Relaxed surfaces of SrSiO3 (C2/c)

Miller indices refer to the conventional cell with roughly a = 12.3 Å, b = 7.1 Å, c = 10.9 Å, beta = 111.6°. A slab's termination, or an adsorbate's site, needn't be the most stable one. Unless it was free, the lattice is the bulk crystal's, which may come from another functional.

A (100) slab (36 O, 12 Si and 12 Sr atoms), relaxed in r2SCAN:
60
Lattice="7.1522 0 0 0 10.8922 0 0 0 26.8779" pbc="T T F"
Sr 1.486 9.723 7.888
O 0.943 5.592 8.078
O 6.497 10.793 8.074
Si 6.831 1.047 9.149
O 6.51 2.584 9.167
Si 0.272 6.505 9.154
O 0.553 8.11 9.181
O 1.376 0.94 9.253
O 5.769 6.423 9.347
Sr 1.731 3.743 9.539
Sr 5.362 9.016 9.813
O 3.105 10.027 9.802
O 3.878 4.642 10.22
Si 2.406 0.425 10.467
O 6.25 0.412 10.597
Si 4.75 5.912 10.566
O 0.89 5.985 10.633
O 3.155 1.694 11.037
O 4.08 7.271 11.11
Sr 5.275 2.849 11.422
Sr 1.871 8.143 11.664
O 1.426 10.755 11.695
O 5.777 5.428 11.813
O 0.652 3.77 11.991
Si 0.272 5.321 12.025
Si 6.933 10.733 12.004
O 6.523 9.19 12.094
O 6.635 0.909 13.138
O 0.662 6.344 13.189
Sr 1.827 2.08 13.363
Sr 5.404 7.439 13.515
O 4.238 3.175 13.689
O 3.059 8.609 13.74
O 2.947 0.328 14.784
Si 3.848 4.197 14.853
O 4.229 5.748 14.887
Si 3.357 9.678 14.874
O 2.201 4.09 15.065
Sr 5.447 1.375 15.214
O 5.002 9.655 15.183
Sr 1.699 6.669 15.456
O 0.503 2.247 15.768
O 6.731 7.825 15.841
O 4.466 3.533 16.245
Si 1.173 3.606 16.312
O 2.674 9.107 16.281
Si 5.982 9.093 16.411
O 0.302 4.876 16.658
Sr 1.786 0.502 17.065
O 6.681 10.384 17.076
Sr 5.307 5.776 17.339
O 2.193 3.095 17.531
O 4.952 8.579 17.625
O 4.129 1.408 17.697
Si 3.848 3.013 17.724
O 2.934 6.935 17.711
Si 3.255 8.472 17.728
O 4.519 3.927 18.8
O 2.921 9.617 18.804
Sr 5.062 10.688 18.99

A (100) slab (54 O, 18 Si and 18 Sr atoms), relaxed in r2SCAN with the first 36 atoms held:
90
Lattice="7.1522 0 0 0 10.8922 0 0 0 32.6169" pbc="T T F"
O 6.479 0.905 13.122
O 0.673 6.351 13.122
Sr 1.788 2.036 13.439
Sr 5.364 7.482 13.439
O 4.249 3.167 13.756
O 2.903 8.613 13.756
O 2.917 0.334 14.851
Si 3.877 4.227 14.886
O 4.235 5.78 14.851
Si 3.275 9.673 14.886
O 2.221 4.127 15.084
O 4.931 9.573 15.084
Sr 5.432 1.304 15.312
Sr 1.72 6.75 15.312
O 0.468 2.32 15.767
O 6.684 7.767 15.767
Si 1.204 3.623 16.308
O 4.516 3.623 16.308
O 2.637 9.069 16.308
Si 5.948 9.069 16.308
O 0.468 4.925 16.85
O 6.684 10.371 16.85
Sr 1.72 0.495 17.305
Sr 5.432 5.941 17.305
O 2.221 3.118 17.533
O 4.931 8.564 17.533
Si 3.877 3.018 17.731
Si 3.275 8.464 17.731
O 4.235 1.465 17.766
O 2.917 6.911 17.766
O 4.249 4.078 18.861
O 2.903 9.524 18.861
Sr 1.788 5.209 19.178
Sr 5.364 10.655 19.178
O 0.673 0.894 19.495
O 6.479 6.34 19.495
Sr 1.45 9.742 7.89
O 0.897 5.576 8.035
O 6.466 10.813 8.059
Si 6.79 1.063 9.143
Si 0.23 6.489 9.113
O 0.513 8.097 9.143
O 6.476 2.6 9.168
O 1.336 0.947 9.266
O 5.727 6.417 9.32
Sr 1.704 3.734 9.528
Sr 5.32 9.02 9.778
O 3.036 10.018 9.848
O 3.842 4.639 10.221
Si 2.35 0.437 10.496
Si 4.721 5.907 10.549
O 6.192 0.417 10.575
O 0.858 5.962 10.585
O 3.119 1.694 11.059
O 4.054 7.271 11.096
Sr 5.238 2.839 11.468
Sr 1.827 8.157 11.606
O 1.354 10.8 11.727
O 5.759 5.427 11.791
O 0.636 3.758 11.996
Si 0.256 5.308 11.987
O 6.479 9.193 12.044
Si 6.853 10.748 11.994
Si 0.256 1.937 20.63
O 0.636 3.487 20.621
Si 6.853 7.389 20.623
O 6.479 8.945 20.573
O 5.759 1.818 20.826
O 1.354 7.337 20.89
Sr 1.827 9.981 21.01
Sr 5.238 4.406 21.149
O 4.054 10.866 21.521
O 3.119 5.551 21.558
O 0.858 1.283 22.032
O 6.192 6.828 22.042
Si 4.721 1.339 22.068
Si 2.35 6.808 22.121
O 3.842 2.606 22.396
O 3.036 8.119 22.769
Sr 5.32 9.118 22.839
Sr 1.704 3.511 23.089
O 5.727 0.828 23.297
O 6.476 4.645 23.449
O 1.336 6.298 23.351
Si 0.23 0.756 23.504
Si 6.79 6.182 23.474
O 0.513 10.041 23.474
O 0.897 1.669 24.582
O 6.466 7.325 24.558
Sr 1.45 8.395 24.727
